Relaxed structures from a DFT study of randomly placed interstitial H atoms in RhAl (Pm-3m); 11.8 per 100 lattice sites

They can include metastable forms, forms that only their symmetry keeps from distorting, and reference structures, such as a clean host or a free molecule. Many lattices were held, and may come from another functional. Learned potentials proposed many of the starting structures, and made any amorphous part.

A periodic cell (106 Al, 25 H and 106 Rh atoms), relaxed in PBEsol with the lattice free:
237
Lattice="0.0074 -11.8351 5.9632 3.099 -5.931 -11.9494 15.4477 2.9506 2.9834" pbc="T T T"
Al 4.59 -7.432 -10.487
Rh 3.075 -8.893 -8.955
Rh 6.14 -8.871 -8.963
Rh 3.062 -5.904 -8.969
Rh 6.008 -5.94 -8.988
H 7.702 -5.945 -8.953
Rh 12.506 -5.908 -8.944
Rh 9.467 -5.911 -8.809
Al 4.616 -13.304 -7.491
Al 4.627 -10.363 -7.489
Al 7.702 -10.328 -7.502
Al 10.803 -10.333 -7.461
Al 4.595 -7.425 -7.474
Al 7.72 -7.437 -7.46
Al 4.587 -4.473 -7.455
Al 7.674 -4.493 -7.481
Al 17.065 -4.447 -7.458
Al 10.881 -7.425 -7.395
Al 13.919 -7.437 -7.42
Al 10.979 -4.518 -7.436
Al 13.976 -4.446 -7.449
Rh 12.539 -2.939 -6.068
Rh 3.083 -14.793 -5.969
Rh 6.148 -14.788 -6.012
Rh 3.073 -11.849 -6.003
Rh 6.114 -11.832 -6.005
Rh 9.124 -11.811 -5.999
H 10.818 -11.821 -5.969
Rh 3.086 -8.889 -5.98
Rh 6.171 -8.891 -5.997
Rh 9.278 -8.89 -5.981
Rh 6.148 -5.959 -6.02
Rh 9.262 -5.926 -5.988
Rh 12.457 -5.943 -5.957
Rh 15.505 -5.94 -6.042
Rh 3.085 -2.972 -5.987
Rh 6.105 -2.99 -6.035
Rh 9.044 -2.979 -5.983
H 10.857 -2.969 -5.954
Rh 15.515 -2.981 -5.968
Rh 12.51 -11.834 -5.947
Rh 12.38 -8.896 -5.907
Rh 15.479 -8.869 -5.917
Rh 3.135 -5.923 -5.95
Al 4.601 -10.375 -4.575
Al 10.811 -4.562 -4.563
Al 7.63 -4.528 -4.555
Al 4.616 -16.307 -4.545
Al 7.619 -16.232 -4.498
Al 4.596 -13.313 -4.548
Al 7.69 -13.301 -4.517
Al 10.832 -13.28 -4.467
Al 13.971 -13.306 -4.497
Al 17.015 -10.378 -4.49
Al 7.714 -10.347 -4.523
Al 10.826 -10.337 -4.45
Al 4.683 -7.404 -4.52
Al 7.756 -7.401 -4.538
Al 10.824 -7.419 -4.491
Al 17.034 -7.427 -4.471
Al 1.572 -4.433 -4.474
Al 4.667 -4.448 -4.493
Al 13.922 -4.43 -4.499
Al 17.062 -4.414 -4.474
Al 13.939 -1.458 -4.518
Al 16.988 -1.502 -4.468
Al 10.926 -16.249 -4.447
Al 13.969 -10.35 -4.447
Al 13.917 -7.427 -4.438
H 15.545 -5.842 -4.41
Rh 9.199 -3.159 -3.211
Rh 12.124 -2.953 -3.217
Rh 9.259 -14.807 -3.069
H 9.433 -1.517 -3.122
Rh 2.943 -14.785 -2.995
H 4.614 -14.812 -3.013
Rh 6.279 -14.825 -3.006
Rh 12.273 -14.757 -3.003
H 13.953 -14.794 -2.985
Rh 15.637 -14.829 -3.013
Rh 6.132 -11.958 -3.045
Rh 15.5 -11.853 -2.983
Rh 3.12 -11.837 -2.992
Rh 9.239 -11.831 -3.04
Rh 12.428 -11.824 -3.021
H 5.783 -10.351 -2.978
Rh 3.273 -8.88 -2.999
Rh 9.274 -8.904 -2.993
Rh 12.375 -8.88 -2.961
Rh 15.49 -8.865 -2.974
H 1.546 -8.837 -2.971
Rh 6.276 -8.78 -3.031
Rh 3.251 -5.962 -2.969
Rh 9.26 -5.984 -3.018
Rh 6.237 -5.917 -3.009
Rh 12.371 -5.907 -3.038
Rh 3.114 -3.038 -3.002
Rh 6.226 -2.955 -2.995
H 13.857 -2.956 -3.005
H 1.535 -5.985 -2.912
Rh 15.571 -2.98 -2.941
Rh 15.473 -5.91 -2.776
Al 10.872 -13.193 -1.559
Al 10.797 -7.404 -1.554
H 9.799 -14.822 -1.522
Al 4.589 -13.315 -1.487
Al 7.711 -13.3 -1.547
Al 13.985 -13.271 -1.505
Al 17.011 -13.331 -1.51
Al 1.596 -10.378 -1.477
Al 7.727 -10.375 -1.536
Al 10.825 -10.384 -1.546
Al 13.966 -10.353 -1.514
Al 16.99 -10.35 -1.508
Al 1.591 -7.426 -1.465
Al 4.722 -7.4 -1.484
Al 7.746 -7.384 -1.501
Al 13.91 -7.411 -1.493
Al 17.039 -7.428 -1.477
Al 7.734 -4.496 -1.509
Al 10.777 -4.51 -1.534
Al 13.854 -4.473 -1.466
Al 1.533 -4.4 -1.521
Al 4.707 -4.445 -1.507
Al 17.067 -4.435 -1.498
H 9.397 -2.988 -1.537
H 12.216 -2.976 -1.526
Al 4.654 -1.587 -1.479
Al 1.546 -1.532 -1.481
Al 7.771 -1.495 -1.544
Al 10.826 -1.423 -1.496
Al 13.925 -1.448 -1.523
Al 4.585 -10.377 -1.434
H 6.312 -1.426 -0.161
Rh 12.375 0.007 -0.18
Rh 6.168 -11.852 -0.116
Rh 9.257 -11.844 -0.053
Rh 12.406 -11.804 -0.058
Rh 6.17 -8.896 -0.067
H 1.558 -5.888 -0.07
Rh 12.279 -5.946 -0.103
Rh 3.092 -11.856 0.036
Rh 15.455 -11.83 -0.004
Rh 3.143 -8.861 0.006
Rh 9.133 -8.886 -0.017
H 10.823 -8.864 -0.032
Rh 12.509 -8.887 -0.008
Rh 15.529 -8.873 -0.001
Rh 3.259 -5.909 -0.021
Rh 6.249 -5.943 0.011
Rh 9.274 -5.925 0.009
Rh 6.256 -3.063 -0.012
Rh 3.076 -3.002 -0.014
Rh 15.277 -2.968 0.009
Rh 3.082 -0.033 -0.034
Rh 9.283 -0.02 -0.016
Rh 15.434 -0.005 -0.007
Rh 15.29 -5.906 0.086
Rh 9.285 -2.953 0.126
Rh 12.264 -2.965 0.139
Rh 6.163 0.226 0.263
Al 10.825 -13.24 1.335
Al 4.698 -13.381 1.425
Al 7.656 -13.308 1.395
Al 4.68 -10.377 1.419
Al 7.705 -10.359 1.42
Al 1.539 -10.331 1.435
Al 10.784 1.504 1.45
Al 1.556 -13.368 1.477
Al 10.834 -10.353 1.456
Al 13.943 -10.371 1.493
Al 16.99 -10.348 1.501
Al 13.985 -7.499 1.5
Al 1.56 -7.377 1.497
Al 4.673 -7.375 1.468
Al 7.712 -7.377 1.491
Al 10.74 -7.402 1.522
H 12.5 -6.104 1.523
Al 7.734 -4.455 1.544
Al 1.533 -4.42 1.502
Al 4.663 -4.421 1.514
Al 13.829 -4.41 1.519
Al 4.458 -1.556 1.477
Al 13.864 -1.49 1.505
H 12.265 0.088 1.456
Al 13.947 1.474 1.468
Al 10.749 -4.444 1.557
Al 7.9 -1.486 1.581
Al 10.805 -1.496 1.558
H 6.151 -0.781 1.694
Rh 6.253 -11.838 2.835
Rh 12.346 -11.853 2.896
Rh 9.264 -11.718 2.948
H 2.975 -10.394 2.908
Rh 6.161 -8.897 2.857
Rh 3.317 -12.029 2.968
H 1.588 -11.892 2.987
Rh 15.475 -11.854 2.969
Rh 12.345 -8.859 2.957
Rh 15.482 -8.889 2.999
Rh 3.099 -8.755 2.981
Rh 9.225 -8.847 2.963
Rh 0.012 -5.919 2.968
Rh 3.092 -5.867 2.955
Rh 6.168 -5.91 3.006
Rh 9.206 -5.904 3.027
H 13.894 -5.922 3.046
Rh 15.573 -5.913 2.974
Rh 15.312 -2.98 2.974
Rh 6.194 -2.911 2.986
Rh 15.419 -0.036 2.975
Rh 9.27 -2.961 3.09
Rh 12.301 -2.976 3.078
Rh 12.392 -0.002 3.094
Rh 12.158 -5.913 3.159
Al 13.904 -10.35 4.408
Al 10.811 -10.317 4.438
H 6.189 -11.642 4.5
Al 4.561 -10.374 4.504
Al 1.497 -10.322 4.519
Al 7.817 -10.35 4.494
H 6.164 -9.269 4.472
Al 4.597 -7.351 4.473
Al 7.715 -7.387 4.464
Al 10.776 -7.447 4.508
Al 13.884 -7.42 4.496
Al 13.889 -4.428 4.537
Al 13.913 -1.514 4.495
Al 10.792 -4.393 4.568
Rh 0.039 -11.839 5.934
Rh 15.357 -8.874 5.947
Rh 12.33 -8.901 5.961
Rh 9.258 -8.843 5.969
Rh 12.413 -5.913 6.013
Rh 15.476 -5.937 5.951
Rh 6.178 -8.783 6.065
Al 13.921 -7.383 7.443

A periodic cell (106 Al, 25 H and 106 Rh atoms), relaxed in PBEsol with the lattice free:
237
Lattice="-2.975 11.9466 6.1587 2.9887 -5.9669 12.3113 14.8789 2.9803 0.0148" pbc="T T T"
Al 1.504 1.434 1.546
Al 7.458 1.525 1.55
Al 10.455 1.474 1.495
Al 10.411 4.416 1.501
Al 13.368 4.434 1.52
Al 4.503 1.528 1.57
H 2.999 3.008 1.563
Al 7.432 4.46 1.558
Rh 14.872 2.962 2.93
Rh 11.915 2.899 3.041
Rh 11.842 5.796 3.03
Rh 2.984 0.03 3.073
Rh 5.96 0.034 3.062
H 8.964 1.476 3.092
Rh -0.165 2.973 3.124
H 1.486 2.975 3.058
Rh 6.011 2.989 3.087
Rh 8.956 3.125 3.081
Rh 2.975 5.944 3.134
Rh -0.019 5.986 3.118
Rh 5.938 5.974 3.066
H 11.973 7.451 3.184
Rh 3.145 2.983 3.31
Rh 8.922 6.005 3.251
Al 1.528 -1.503 4.564
Al 4.445 -1.467 4.621
Al 10.48 1.442 4.581
Al 13.361 1.448 4.556
Al 7.413 1.453 4.596
H 14.868 2.948 4.624
Al 10.447 4.428 4.618
Al 13.373 4.434 4.625
Al 1.454 4.5 4.647
Al 4.531 4.498 4.635
Al 7.426 4.464 4.612
Al -1.461 7.506 4.647
Al 1.474 7.493 4.635
Al 4.421 7.484 4.613
Al 7.426 7.484 4.602
Al 10.44 7.508 4.641
Al 10.464 10.49 4.648
Al 4.517 1.423 4.662
Al 1.496 1.45 4.66
Al 13.45 7.489 4.694
Al 7.433 10.477 4.653
Rh 8.947 -0.093 5.975
Rh 14.88 0.038 5.995
Rh 5.961 5.988 6.015
Rh 11.906 5.965 6.009
Rh 5.975 -0.037 6.147
Rh 11.909 -0.021 6.119
Rh 8.947 2.78 6.095
Rh 5.964 2.971 6.117
Rh 11.924 2.973 6.11
H 2.98 4.472 6.088
H 8.915 4.454 6.134
H 7.458 8.913 6.134
Rh -0.024 8.998 6.146
Rh -0.158 11.965 6.109
H 1.481 12.01 6.094
Rh 8.954 11.967 6.125
Rh 11.927 11.966 6.136
Rh 2.969 -0.062 6.169
Rh 2.977 2.812 6.234
Rh 0.023 2.961 6.167
Rh 0.055 5.988 6.184
Rh 2.99 6.13 6.198
Rh 8.928 6.136 6.164
Rh 5.797 8.936 6.185
Rh 2.902 9.034 6.204
Rh 9.107 9.036 6.195
Rh 11.991 8.953 6.173
Rh 5.993 11.94 6.189
Rh 3.115 11.994 6.226
Rh 14.886 2.969 6.308
Al 10.412 13.423 7.644
Al 1.496 -1.478 7.697
Al 4.477 -1.496 7.66
Al 7.438 -1.524 7.669
Al 10.442 -1.514 7.676
H 8.926 -0.006 7.673
H 14.888 0.005 7.699
Al 4.487 1.419 7.701
Al 7.438 1.464 7.671
Al 10.447 1.48 7.675
Al 13.367 1.495 7.7
Al 1.478 4.434 7.724
Al 4.469 4.402 7.681
Al 7.458 4.434 7.659
Al 10.426 4.453 7.661
Al 13.415 4.482 7.711
H 5.898 5.962 7.698
H 11.936 5.981 7.738
Al 7.411 7.447 7.715
Al -1.442 7.485 7.677
Al 1.453 7.498 7.688
Al 4.425 7.482 7.727
Al 10.473 7.469 7.69
Al 13.469 7.464 7.7
Al -1.484 10.448 7.671
Al 4.449 10.444 7.705
Al 7.45 10.443 7.666
Al 1.45 10.489 7.705
Al 10.482 10.499 7.669
Al 1.476 1.462 7.761
Rh 2.961 -2.98 9.089
Rh 5.941 -2.978 9.146
Rh 5.965 2.958 9.1
Rh 11.902 3.026 9.124
Rh 8.939 5.961 9.081
Rh 8.943 -2.977 9.209
Rh 2.981 -0.038 9.236
Rh 5.988 0.004 9.233
Rh 11.898 0.021 9.183
Rh 2.994 2.906 9.25
Rh 8.931 2.981 9.188
Rh 3.021 5.781 9.23
Rh 5.891 8.868 9.216
Rh 8.791 8.924 9.211
Rh 12.095 8.942 9.23
Rh 0.015 8.969 9.209
H 10.44 8.969 9.23
Rh 2.934 9.094 9.242
Rh 5.966 11.769 9.179
Rh 8.933 11.882 9.188
Rh 11.918 11.939 9.167
Rh 14.855 3.006 9.305
Rh 0.088 5.971 9.252
Rh 14.885 5.974 9.273
H 2.952 7.434 9.278
Rh 8.925 -0.005 9.381
Rh 14.898 0.071 9.407
Rh 5.965 5.895 9.358
Rh 11.909 5.969 9.441
Al 4.478 -4.46 10.696
Al 4.486 -1.474 10.723
Al 7.445 -1.517 10.741
H 3.027 -2.949 10.776
Al 10.422 -1.517 10.762
Al 13.369 -1.484 10.769
Al 16.368 -1.507 10.759
Al 1.488 1.485 10.801
Al 4.423 1.453 10.761
Al 7.471 1.522 10.78
Al 10.395 1.507 10.767
Al 13.377 1.501 10.791
Al 16.336 1.586 10.795
H 5.94 2.936 10.803
H 11.907 2.976 10.813
Al 1.509 4.439 10.795
Al 4.455 4.424 10.812
Al 7.486 4.423 10.803
Al 10.346 4.462 10.77
Al 13.457 4.509 10.813
H 8.927 5.993 10.788
Al 4.489 7.439 10.807
Al 1.477 7.46 10.789
Al 7.421 7.463 10.791
Al 10.438 7.484 10.832
Al 13.432 7.479 10.829
Al 4.462 10.41 10.76
Al 7.455 10.389 10.756
Al 10.422 10.466 10.758
Al 13.428 10.464 10.755
Rh 6.002 -2.966 12.188
Rh 17.829 -2.945 12.249
Rh 11.889 -0.05 12.178
Rh 0 8.952 12.246
Rh 8.941 -2.96 12.325
Rh 11.909 -2.995 12.332
Rh 14.88 -2.984 12.266
Rh 2.928 -0.006 12.329
Rh 5.792 0.018 12.318
H 7.429 0.017 12.31
H 16.406 0.013 12.289
Rh 2.996 2.97 12.333
H 11.856 4.474 12.305
Rh 5.982 5.928 12.257
Rh 0.028 5.975 12.291
Rh 2.998 5.966 12.305
Rh 2.977 8.945 12.257
Rh 5.963 8.918 12.323
Rh 8.943 8.942 12.287
Rh 11.906 9.037 12.311
Rh 9.066 0.019 12.396
Rh 14.756 0.014 12.376
Rh 8.94 2.982 12.377
Rh 14.839 2.99 12.386
Rh 14.891 5.981 12.359
Rh 11.9 6.118 12.422
Rh 3.18 -2.957 12.5
Rh 11.885 2.804 12.534
Rh 5.965 2.972 12.508
Rh 8.933 5.969 12.505
Al 1.505 1.521 13.843
Al 1.508 4.503 13.849
Al 1.505 7.47 13.801
Al 4.448 7.486 13.836
Al 13.432 7.523 13.847
Al 10.375 10.479 13.816
Al 13.426 10.469 13.785
Al 7.477 -1.486 13.885
Al 4.46 -1.395 13.921
H 11.919 -0.025 13.862
Al 4.453 1.495 13.926
Al 7.446 1.514 13.949
Al 16.374 1.526 13.881
Al 4.437 4.465 13.892
Al 7.474 4.456 13.944
Al 13.408 4.5 13.899
H 5.948 5.975 13.912
Al 7.464 7.504 13.895
Al 10.395 7.524 13.883
Al 10.377 1.513 13.988
Al 13.409 1.488 13.952
Al 10.39 4.462 13.954
Rh 0.003 6.024 15.341
Rh 2.968 2.994 15.4
Rh 14.921 3.153 15.433
Rh 11.914 5.868 15.432
Rh 3.001 5.986 15.374
Rh 14.884 6.046 15.393
H 11.92 7.511 15.395
Rh 8.944 8.982 15.399
Rh 11.898 9.161 15.351
Rh 5.947 3.012 15.484
Rh 8.923 3.015 15.499
Rh 11.926 2.983 15.492
Rh 8.927 6.002 15.484
Rh 5.955 5.993 15.594
Al 1.471 4.511 16.878
Al 4.432 4.469 16.933
Al 4.465 7.54 16.889
Al 13.436 7.497 16.938
Al 7.443 4.5 16.984
Al 7.472 7.519 16.956
Al 10.396 7.486 16.968

A periodic cell (106 Al, 25 H and 106 Rh atoms), relaxed in PBEsol with the lattice free:
237
Lattice="0.0065 -6.1215 12.077 -8.8842 9.1553 6.0202 -11.8615 -9.1661 -3.0177" pbc="T T T"
Al -13.377 -7.771 -1.489
Al -10.381 -7.731 -1.476
Rh -11.856 -9.3 -0.073
Rh -5.917 -3.041 -0.069
Rh -14.794 -6.304 0.028
Rh -11.885 -6.31 0.017
Rh -8.917 -5.975 0.013
H -14.726 -4.603 0.021
H -11.988 -4.597 -0.026
Rh -8.914 -3.003 -0.024
H -8.903 -7.66 0.099
Al -10.403 -7.665 1.547
Al -16.276 -4.615 1.503
Al -4.47 -4.631 1.485
Al -10.404 -4.515 1.508
Al -7.428 -4.537 1.454
Al -7.41 -1.554 1.514
Al -4.425 -1.559 1.502
Al -1.502 -1.575 1.533
Al -10.406 -1.484 1.54
Al -13.334 -1.42 1.498
H -5.928 -0.029 1.501
Al -4.42 1.461 1.546
H -11.721 -9.279 1.572
Al -13.351 -7.726 1.564
Al -13.336 -4.593 1.562
Rh -5.927 -3.068 2.828
Rh -8.912 -5.96 2.946
Rh -14.823 -3.014 2.913
Rh -8.944 -9.366 3.024
H -8.924 -7.665 2.968
Rh -14.814 -6.155 3.007
Rh -11.854 -6.133 2.986
Rh -5.973 -6.104 2.999
Rh -11.875 -2.987 2.967
Rh -8.901 -2.972 2.996
Rh -17.773 -2.949 2.991
Rh -14.801 0.058 3.011
Rh -11.856 0.076 3.008
Rh -8.881 3.066 3.021
Rh -2.984 -3.124 3.057
Rh -2.957 -0.129 3.06
Rh -17.765 -0.009 3.067
Rh -8.887 0.035 3.07
Rh -5.877 3.01 3.072
Rh -11.853 -9.275 3.215
Rh -5.904 -0.069 3.189
Al -16.258 -4.58 4.444
Al -13.329 -4.553 4.446
Al -7.371 4.568 4.437
Al -10.436 -7.67 4.545
Al -7.439 -7.668 4.486
Al -13.307 -7.644 4.521
Al -7.449 -4.553 4.454
Al -4.425 -4.629 4.491
Al -10.431 -4.513 4.453
H -5.922 -3.065 4.47
Al -19.25 -1.586 4.521
Al -16.289 -1.507 4.476
Al -13.333 -1.458 4.453
Al -10.384 -1.487 4.495
Al -7.447 -1.515 4.543
Al -16.286 1.51 4.527
Al -10.387 1.528 4.502
Al -7.397 1.462 4.525
Al -13.348 1.56 4.517
Al -13.374 4.558 4.503
Al -10.367 4.551 4.498
Al -13.314 -10.832 4.578
Al -10.38 -10.806 4.588
Al -4.4 -1.571 4.572
Al -1.492 -1.64 4.55
Al -4.401 1.428 4.569
Rh -14.796 -2.961 5.832
Rh -9.014 -6.072 5.871
Rh -14.744 -9.384 6.041
Rh -8.899 -9.174 6.012
H -14.84 -7.662 6
Rh -11.889 -6.059 6.006
Rh -5.879 -6.111 5.954
Rh -14.81 -5.942 6.009
Rh -17.753 -3.163 5.977
Rh -2.98 -3.124 6.041
Rh -11.871 -2.97 5.96
Rh -8.89 -3.041 5.976
Rh -14.841 0.008 6.019
Rh -11.874 0.038 5.997
Rh -8.871 2.885 5.991
Rh -5.926 2.858 5.979
Rh -14.844 3.042 6.017
Rh -11.851 3.059 6.001
H -8.716 4.541 6.01
H -6.031 4.538 6.022
Rh -8.876 6.2 6.027
Rh -11.877 -12.332 6.105
Rh -11.847 -9.24 6.117
Rh -5.925 -3.108 6.116
Rh -17.803 -0.198 6.076
Rh -5.904 -0.125 6.109
Rh -2.906 -0.096 6.087
Rh -8.909 -0.049 6.055
Rh -8.907 9.109 6.055
Rh -11.834 6.043 6.16
H -7.465 -6.062 6.448
Al -13.344 -7.713 7.412
Al -10.372 -7.589 7.44
Al -10.364 -4.445 7.437
Al -10.378 -10.729 7.497
Al -7.429 -7.677 7.54
Al -4.5 -7.652 7.483
Al -4.445 -4.623 7.531
Al -1.518 -4.589 7.502
Al -16.292 -4.541 7.483
Al -13.283 -4.48 7.467
H -14.787 -3.034 7.517
Al -19.236 -1.719 7.544
Al -16.31 -1.591 7.543
Al -7.431 -1.551 7.515
Al -4.387 -1.599 7.545
Al -13.339 -1.466 7.502
Al -10.408 -1.515 7.497
Al -16.27 1.504 7.535
Al -13.374 1.525 7.512
Al -10.412 1.516 7.504
Al -7.392 1.463 7.511
Al -4.397 1.458 7.491
Al -13.342 -10.797 7.591
Al -16.241 -7.675 7.561
H -17.773 -6.137 7.551
Al -7.438 -4.469 7.555
Al -10.373 4.519 7.555
Al -7.39 4.536 7.572
H -13.138 -6.581 8.935
Rh -5.978 -6.087 8.949
Rh -8.894 -5.977 8.851
Rh -5.863 2.983 8.885
Rh -5.949 -9.174 9.027
Rh -8.945 -8.989 9.034
H -11.627 -7.488 9.034
Rh -3.094 -6.186 9.019
Rh -14.694 -6.026 8.975
Rh -11.683 -5.788 9.035
Rh -5.906 -3.029 8.98
Rh -11.875 -2.928 9.019
Rh -14.873 -0.037 9.026
Rh -11.921 0.026 9
Rh -9.036 0.005 9.024
H -7.378 -0.01 9.013
Rh -11.881 3.02 9.006
Rh -8.871 3 8.962
Rh -8.892 6.034 9.026
Rh -11.866 -12.438 9.124
Rh -8.906 -12.351 9.126
H -11.615 -10.812 9.14
H -9.014 -10.672 9.08
Rh -11.836 -9.154 9.096
Rh -14.771 -9.133 9.075
H -16.349 -5.972 9.067
Rh -17.775 -3.194 9.066
Rh -2.97 -3.194 9.091
Rh -8.88 -2.976 9.068
Rh -5.726 -0.046 9.104
Rh -14.823 -3.061 9.201
Rh -18.005 -6.155 9.253
Al -13.379 -10.737 10.536
Al -7.406 -7.637 10.515
Al -4.509 -7.645 10.523
H -8.885 -6.072 10.539
Al -7.388 -4.553 10.484
Al -13.367 1.497 10.493
Al -10.42 1.524 10.51
Al -10.386 4.534 10.504
Al -7.417 4.542 10.518
Al -7.408 -10.657 10.577
Al -16.285 -7.614 10.586
Al -13.353 -7.568 10.633
Al -10.361 -7.558 10.607
Al -19.263 -4.554 10.639
Al -16.303 -4.568 10.642
Al -4.432 -4.635 10.575
Al -1.513 -4.649 10.63
Al -13.298 -4.487 10.617
Al -10.364 -4.404 10.578
H -5.871 -3.008 10.636
Al -16.322 -1.568 10.586
Al -13.355 -1.498 10.558
Al -10.402 -1.481 10.552
Al -7.388 -1.485 10.592
Al -7.413 1.515 10.551
Al -10.361 -10.677 10.658
Al -4.36 -1.555 10.655
Rh -5.965 -6.107 11.903
Rh -8.977 3.036 11.906
Rh -14.846 0.009 12.039
Rh -11.884 0 11.986
Rh -8.884 0.051 12.044
Rh -11.872 3.015 12.034
Rh -14.797 -9.021 12.063
Rh -11.879 -9.003 12.057
Rh -2.992 -6.207 12.069
Rh -17.725 -6.112 12.146
Rh -14.783 -6.01 12.068
Rh -11.801 -5.986 12.066
H -8.793 -4.547 12.076
Rh -17.772 -3.071 12.14
Rh -2.97 -3.131 12.134
Rh -14.817 -3.014 12.139
Rh -11.835 -2.982 12.092
Rh -8.858 -2.88 12.079
Rh -5.899 0.015 12.08
Rh -8.89 6.022 12.063
Rh -8.862 -6.223 12.25
Rh -5.917 -3.077 12.289
Al -10.398 1.464 13.475
Al -16.264 -7.581 13.581
Al -19.21 -4.626 13.645
Al -16.282 -4.589 13.608
Al -13.325 -4.529 13.586
Al -10.372 -4.532 13.62
Al -16.299 -1.521 13.572
Al -13.361 -1.522 13.559
Al -10.35 -1.499 13.574
Al -7.374 -1.491 13.637
Al -4.422 -1.52 13.606
H -8.822 3.014 13.558
Al -7.388 -4.583 13.676
Al -7.4 1.421 13.653
Rh -11.873 0.005 14.913
H -10.345 3.019 14.899
Rh -14.838 -3.045 15.107
Rh -11.862 -3.015 15.087
Rh -8.905 0.003 15.109
Rh -5.867 -0.01 15.116
Rh -8.714 3.016 15.265
H -11.878 -0.003 16.577
Al -10.365 1.499 16.618
Al -7.341 1.499 16.631
